Relaxed structures: BaZrO3/KNbO3 on SrZrO3(001)

Each layer is strained to the substrate's lattice, and an alloy is one ordered cell. In a superlattice, the layers' middles were held while the interfaces relaxed.

Bulk BaZrO3, strained in its (001) plane, started from a⁻a⁻c⁺ tilts (BaZrO3), relaxed in r2SCAN:
{"group": "Pnma", "cell": {"a": 5.812, "b": 8.534, "c": 5.812}, "sites": [["Ba", "4c", 0.0001, 0.75, 0.5], ["O", "4c", 0, 0.75, 0.0001], ["O", "8d", 0.2289, 0.5001, 0.7289], ["Zr", "4a", 0, 0, 0]]}

A superlattice of the two layers (11 Ba, 13 K, 13 Nb, 72 O and 11 Zr atoms), relaxed in r2SCAN:
120
Lattice="5.812 0 0 0 5.812 0 0 -0.0021 49.1945" pbc="T T T"
Nb 2.905 2.891 0.017
Zr 5.811 5.794 0.033
O 1.487 1.514 0.131
O 4.304 1.488 0.13
O 1.509 4.335 0.128
O 4.335 4.309 0.127
O 0.001 0.007 2.142
Ba 0 2.903 2.125
O 2.908 2.912 2.103
Ba 2.905 5.806 2.124
Zr 0 0 4.273
O 1.613 1.297 4.268
O 4.517 1.615 4.268
Zr 2.907 2.906 4.266
O 1.295 4.2 4.267
O 4.199 4.519 4.267
Ba 2.906 0 6.398
O 5.811 0 6.403
Ba 0.001 2.906 6.398
O 2.908 2.907 6.396
Zr 0 -0.001 8.537
O 4.182 1.275 8.54
O 1.276 1.629 8.535
Zr 2.906 2.905 8.537
O 4.536 4.181 8.54
O 1.63 4.535 8.535
O 0.003 -0.001 10.672
Ba 2.906 -0.001 10.672
Ba 0 2.905 10.672
O 2.903 2.905 10.672
O 1.63 1.275 12.808
O 4.536 1.629 12.804
Zr 2.906 2.905 12.806
O 1.276 4.181 12.808
O 4.182 4.535 12.804
Zr 0 5.811 12.806
Ba 0 2.905 14.94
O 2.909 2.905 14.94
Ba 2.906 5.811 14.94
O 5.809 5.811 14.94
O 4.177 1.272 17.086
O 1.272 1.63 17.073
Zr 2.904 2.905 17.077
O 4.534 4.179 17.072
O 1.63 4.537 17.077
Zr 5.81 5.81 17.076
Ba 2.903 -0.001 19.242
O 2.899 2.91 19.212
Ba 5.807 2.903 19.224
O 5.81 5.805 19.212
O 1.504 1.39 21.315
O 4.445 1.546 21.32
Zr 2.893 2.904 21.328
O 1.339 4.252 21.336
O 4.284 4.422 21.325
Zr 5.804 5.81 21.325
Ba 5.746 2.907 23.383
K 2.841 5.808 23.396
O 0.033 0.003 23.524
O 2.947 2.9 23.523
Nb 5.616 -0.001 25.457
O 4.395 1.429 25.458
O 1.459 1.503 25.452
Nb 2.713 2.905 25.46
O 1.468 4.313 25.451
O 4.403 4.372 25.452
K 2.791 -0.002 27.445
O 2.965 2.905 27.442
O 0.057 5.809 27.443
K 5.702 2.904 27.467
O 4.388 1.41 29.416
O 1.483 1.492 29.415
Nb 2.696 2.904 29.414
O 1.485 4.318 29.415
O 4.39 4.397 29.416
Nb 5.601 5.81 29.412
O 0.033 -0.002 31.392
K 2.85 -0.002 31.42
O 2.938 2.904 31.392
K 5.757 2.904 31.421
O 1.453 1.451 33.369
O 4.359 1.451 33.369
Nb 2.906 2.904 33.369
O 1.453 4.357 33.369
O 4.359 4.357 33.369
Nb 0 5.81 33.369
O 0 -0.002 35.347
K 2.906 -0.002 35.347
K 0 2.904 35.347
O 2.906 2.904 35.347
Nb 0 -0.002 37.325
O 1.453 1.451 37.325
O 4.359 1.451 37.326
Nb 2.906 2.904 37.325
O 1.453 4.357 37.325
O 4.359 4.357 37.326
O 0 -0.002 39.304
K 0 2.904 39.304
O 2.906 2.904 39.304
K 2.906 5.81 39.304
O 1.494 1.487 41.285
O 4.32 1.488 41.284
Nb 2.906 2.7 41.283
O 1.417 4.389 41.288
O 4.395 4.39 41.287
Nb 0 5.603 41.295
O 0 0.061 43.251
K 0.001 2.787 43.259
O 2.907 2.955 43.266
K 2.906 5.696 43.258
O 1.499 1.485 45.234
O 4.314 1.483 45.234
Nb 2.907 2.698 45.222
O 1.419 4.377 45.234
O 4.394 4.376 45.235
Nb 0.001 5.591 45.241
O 0.002 0.055 47.16
K 5.811 2.832 47.222
O 2.907 2.927 47.25
K 2.906 5.744 47.218
